Relaxed crystal structures

CrVMoO7 (P-1), relaxed in HSE06:
{"group": "P-1", "cell": {"a": 5.523, "b": 6.614, "c": 7.848, "alpha": 84.01, "beta": 90.01, "gamma": 78.58}, "sites": [["Cr", "2i", 0.1701, 0.3126, 0.0962], ["V", "2i", 0.3088, 0.7619, 0.1628], ["Mo", "2i", 0.2977, 0.7873, 0.6093], ["O", "2i", 0.0685, 0.6841, 0.7197], ["O", "2i", 0.1069, 0.6235, 0.0754], ["O", "2i", 0.2062, 0.0106, 0.1134], ["O", "2i", 0.2229, 0.0476, 0.5988], ["O", "2i", 0.3354, 0.7059, 0.3909], ["O", "2i", 0.4171, 0.3048, 0.9188], ["O", "2i", 0.4285, 0.2931, 0.268]]}

SmCrTeO6 (P-31c), relaxed in HSE06:
{"group": "P-31c", "cell": {"a": 5.129, "c": 10.015}, "sites": [["Sm", "2b", 0, 0, 0], ["Cr", "2c", "1/3", "2/3", 0.25], ["Te", "2d", "2/3", "1/3", 0.25], ["O", "12i", 0.0095, 0.3705, 0.6436]]}

ErCrTeO6 (P-31c), relaxed in HSE06:
{"group": "P-31c", "cell": {"a": 5.094, "c": 9.618}, "sites": [["Er", "2b", 0, 0, 0], ["Cr", "2c", "1/3", "2/3", 0.25], ["Te", "2d", "2/3", "1/3", 0.25], ["O", "12i", 0.0095, 0.3642, 0.64]]}

BaCr2O4 (Pmmn), relaxed in HSE06:
{"group": "Pmmn", "origin": 2, "cell": {"a": 5.916, "b": 12.269, "c": 5.158}, "sites": [["Ba", "2a", 0.25, 0.25, 0.1315], ["Ba", "2b", 0.25, 0.75, 0.4436], ["Cr", "4c", 0, 0, 0], ["Cr", "4e", 0.25, 0.0053, 0.5023], ["O", "4e", 0.25, 0.0855, 0.832], ["O", "4e", 0.25, 0.5799, 0.1694], ["O", "8g", -0.0026, 0.0869, 0.3337]]}

Ba5Cr5O14 (P-3m1), relaxed in HSE06:
{"group": "P-3m1", "cell": {"a": 5.732, "c": 11.898}, "sites": [["Ba", "1a", 0, 0, 0], ["Ba", "2d", "1/3", "2/3", 0.2308], ["Ba", "2d", "1/3", "2/3", 0.5771], ["Cr", "1b", 0, 0, 0.5], ["Cr", "2c", 0, 0, 0.2899], ["Cr", "2d", "1/3", "2/3", 0.8661], ["O", "2d", "1/3", "2/3", 0.0067], ["O", "6i", 0.149, 0.851, 0.3992], ["O", "6i", 0.1669, 0.8331, 0.8075]]}

PbCrO(BO3) (Pnma), relaxed in HSE06:
{"group": "Pnma", "cell": {"a": 7.21, "b": 5.957, "c": 8.007}, "sites": [["Pb", "4c", 0.0812, 0.25, 0.3653], ["Cr", "4a", 0, 0, 0], ["B", "4c", 0.2747, 0.25, 0.7642], ["O", "4c", 0.1647, 0.25, 0.9054], ["O", "4c", 0.4016, 0.25, 0.3752], ["O", "8d", 0.1692, 0.5505, 0.1942]]}

KCrV2O7 (P2/c), relaxed in HSE06:
{"group": "P2/c", "cell": {"a": 8.234, "b": 4.836, "c": 6.842, "beta": 101.36}, "sites": [["K", "2e", 0, 0.3977, 0.25], ["Cr", "2b", 0.5, 0.5, 0], ["V", "4g", 0.327, 0.0034, 0.1227], ["O", "2f", 0.5, 0.7144, 0.25], ["O", "4g", 0.1497, 0.1264, 0.6188], ["O", "4g", 0.2916, 0.32, 0.0207], ["O", "4g", 0.3863, 0.1593, 0.3876]]}

RbCr3O8 (C2/m), relaxed in HSE06:
{"group": "C2/m", "cell": {"a": 8.859, "b": 5.415, "c": 8.122, "beta": 94.2}, "sites": [["Rb", "2a", 0, 0, 0], ["Cr", "2c", 0, 0, 0.5], ["Cr", "4i", 0.365, 0, 0.6961], ["O", "4i", 0.2152, 0, 0.5695], ["O", "4i", 0.3212, 0, 0.8815], ["O", "8j", 0.0332, 0.2505, 0.3329]]}

K3CrO4 (Fmm2), relaxed in HSE06:
{"group": "Fmm2", "cell": {"a": 8.111, "b": 10.058, "c": 6.972}, "sites": [["K", "4a", 0, 0, 0], ["K", "8b", 0.25, 0.25, 0.1765], ["Cr", "4a", 0, 0, 0.5041], ["O", "8c", 0, 0.1463, 0.3817], ["O", "8d", 0.1685, 0, 0.6461]]}

K3VO4 (Fmm2), no spin, relaxed in HSE06:
{"group": "Fmm2", "cell": {"a": 8.213, "b": 10.106, "c": 6.944}, "sites": [["K", "4a", 0, 0, 0], ["K", "8b", 0.25, 0.25, 0.1714], ["V", "4a", 0, 0, 0.5005], ["O", "8c", 0, 0.1438, 0.3681], ["O", "8d", 0.1655, 0, 0.6465]]}
